Relaxed point defects in MgRu4Sn3 (I4/mmm)

Each is one defect in a periodic cell, named by the atoms that it adds and removes. Nearby atoms may have rearranged, and its site needn't be the most stable one. Unless it was free, the lattice is the bulk crystal's, which may come from another functional.

One Sn vacancy (Mg6Ru24Sn17, net moment 2.3 μB), relaxed in r2SCAN:
47
Lattice="6.7305 2.2435 6.3296 2.2435 -6.7305 -6.3296 2.2435 6.7305 -6.3296" pbc="T T T"
Mg 4.484 0.01 -12.644
Ru 4.491 0.017 -9.493
Ru 4.494 -2.241 -7.931
Ru 6.732 -0.03 -7.943
Sn 4.496 0.024 -6.389
Mg 2.253 -2.244 -6.316
Sn 8.985 0.009 -6.317
Mg 6.698 2.246 -6.333
Mg 2.284 2.25 -6.329
Sn 4.499 4.488 -6.324
Ru 2.247 -4.539 -4.693
Ru 4.481 -2.262 -4.705
Ru 2.262 0.021 -4.732
Ru 6.724 0.02 -4.728
Ru 4.484 2.261 -4.678
Ru 9.01 2.254 -4.699
Ru 6.729 4.481 -4.719
Ru 2.259 4.576 -4.674
Ru 4.452 6.74 -4.69
Sn 2.254 -2.234 -3.219
Sn 6.728 -2.243 -3.228
Sn 2.244 2.253 -3.212
Sn 6.747 2.256 -3.218
Sn 6.74 6.717 -3.226
Sn 4.491 0.006 -3.112
Sn 8.998 0.017 -3.107
Sn 4.486 4.505 -3.09
Sn 4.378 -4.526 -3.04
Sn 9.098 4.45 -3.036
Ru 6.686 -4.476 -1.607
Ru 4.477 -2.234 -1.624
Ru 8.977 -2.234 -1.608
Ru 2.25 -0.004 -1.594
Ru 6.739 0.01 -1.61
Ru 4.494 2.248 -1.591
Ru 8.996 2.212 -1.617
Ru 6.788 4.483 -1.606
Ru 8.993 6.744 -1.603
Sn 6.722 -2.245 0.013
Mg 4.499 0.004 0.013
Sn 2.261 2.235 0.021
Sn 6.729 2.238 0.022
Mg 4.499 4.479 0.017
Ru 6.756 -0.029 1.643
Ru 4.492 2.236 1.638
Ru 6.748 4.505 1.617
Sn 6.732 2.253 3.232
